Relaxed structures from a DFT study of gaseous Zn(dmae)2; name: bis(2-dimethylaminoethoxo)zinc

They can include metastable forms and fragments. An ion may have rearranged or come apart. Learned potentials proposed many of the starting structures.

The neutral form of Zn(dmae)2 (8 C, 20 H, 2 N, 2 O and 1 Zn atoms, singlet), relaxed in ωB97X-D3(BJ):
33
pbc="F F F"
Zn 0.192 0.813 -0.058
O 0.581 1.07 -1.882
C -0.56 0.978 -2.668
C -1.556 -0.053 -2.108
N -1.777 0.177 -0.668
C -2.299 -0.997 0.026
C -2.628 1.345 -0.408
H -1.076 1.958 -2.776
H -0.311 0.657 -3.701
H -1.112 -1.056 -2.208
H -2.516 -0.044 -2.663
H -1.638 -1.858 -0.151
H -2.332 -0.793 1.107
H -3.317 -1.261 -0.32
H -2.633 1.552 0.672
H -2.223 2.226 -0.923
H -3.663 1.173 -0.76
O 0.008 1.446 1.707
C 1.006 0.954 2.537
C 1.428 -0.472 2.141
N 1.694 -0.543 0.692
C 2.966 0.088 0.32
C 1.627 -1.904 0.164
H 0.664 0.907 3.592
H 1.906 1.609 2.544
H 2.304 -0.82 2.722
H 0.587 -1.153 2.347
H 3.037 0.135 -0.776
H 3.003 1.114 0.709
H 3.826 -0.477 0.727
H 1.721 -1.872 -0.932
H 2.433 -2.543 0.574
H 0.66 -2.357 0.423

The cation of Zn(dmae)2 (8 C, 20 H, 2 N, 2 O and 1 Zn atoms, charge +1, doublet), relaxed in ωB97X-D3(BJ):
33
pbc="F F F"
Zn -0.334 -0.307 -0.491
O -0.309 0.577 1.158
C -1.627 0.861 1.56
C -2.544 1.052 0.344
N -2.361 -0.054 -0.639
C -2.875 0.32 -1.971
C -3.021 -1.294 -0.172
H -2.025 0.059 2.213
H -1.664 1.792 2.153
H -2.264 1.984 -0.17
H -3.606 1.127 0.636
H -2.696 -0.501 -2.679
H -3.958 0.527 -1.927
H -2.357 1.22 -2.33
H -4.11 -1.143 -0.086
H -2.627 -1.585 0.811
H -2.829 -2.105 -0.889
O 1.021 -1.028 -1.491
C 2.063 -1.689 -0.881
C 3.262 -0.734 -0.519
N 2.858 0.264 0.422
C 2.458 1.582 -0.015
C 2.668 -0.061 1.816
H 2.513 -2.432 -1.567
H 1.784 -2.227 0.047
H 4.061 -1.346 -0.072
H 3.611 -0.244 -1.436
H 2.384 1.605 -1.108
H 1.493 1.826 0.461
H 3.216 2.312 0.323
H 1.577 -0.024 2.02
H 3.088 -1.048 2.041
H 3.15 0.713 2.435

The anion of Zn(dmae)2 (8 C, 20 H, 2 N, 2 O and 1 Zn atoms, charge -1, doublet), relaxed in ωB97X-D3(BJ):
33
pbc="F F F"
Zn -0.269 0.745 0.005
O 1.412 0.152 -0.895
C 1.246 -0.561 -2.057
C -0.186 -1.097 -2.228
N -1.178 -0.038 -2.038
C -2.517 -0.57 -1.841
C -1.14 0.965 -3.087
H 1.514 0.035 -2.968
H 1.915 -1.457 -2.103
H -0.374 -1.843 -1.441
H -0.311 -1.585 -3.223
H -2.507 -1.23 -0.962
H -3.212 0.259 -1.632
H -2.88 -1.12 -2.738
H -1.867 1.759 -2.858
H -0.146 1.429 -3.129
H -1.38 0.531 -4.084
O -1.178 -0.797 0.891
C -0.589 -1.253 2.044
C 0.855 -0.75 2.215
N 0.938 0.701 2.043
C 0.271 1.434 3.104
C 2.307 1.152 1.846
H -0.529 -2.371 2.075
H -1.172 -0.979 2.961
H 1.268 -1.058 3.204
H 1.474 -1.193 1.419
H 0.32 2.512 2.888
H -0.79 1.152 3.146
H 0.737 1.241 4.096
H 2.308 2.236 1.65
H 2.942 0.951 2.738
H 2.718 0.649 0.959
